Relaxed crystal structures

MgZnSe2 (Pna21), relaxed in r2SCAN+rVV10:
{"group": "Pna2_1", "cell": {"a": 7.08, "b": 8.201, "c": 6.678}, "sites": [["Mg", "4a", 0.0868, 0.6235, 0], ["Zn", "4a", 0.0801, 0.1259, 0.002], ["Se", "4a", 0.0742, 0.1182, 0.3691], ["Se", "4a", 0.0912, 0.6323, 0.3846]]}

ZnBeSe2 (Pna21), relaxed in r2SCAN+rVV10:
{"group": "Pna2_1", "cell": {"a": 6.559, "b": 7.62, "c": 6.262}, "sites": [["Zn", "4a", 0.0871, 0.6239, 0], ["Be", "4a", 0.0778, 0.1255, -0.0017], ["Se", "4a", 0.0683, 0.1108, 0.3561], ["Se", "4a", 0.0975, 0.6393, 0.389]]}

MgBeSe2 (Pna21), relaxed in r2SCAN+rVV10:
{"group": "Pna2_1", "cell": {"a": 6.706, "b": 7.922, "c": 6.379}, "sites": [["Mg", "4a", 0.0894, 0.6215, 0], ["Be", "4a", 0.0739, 0.1258, 0.0032], ["Se", "4a", 0.0573, 0.1043, 0.3547], ["Se", "4a", 0.1041, 0.6471, 0.4015]]}
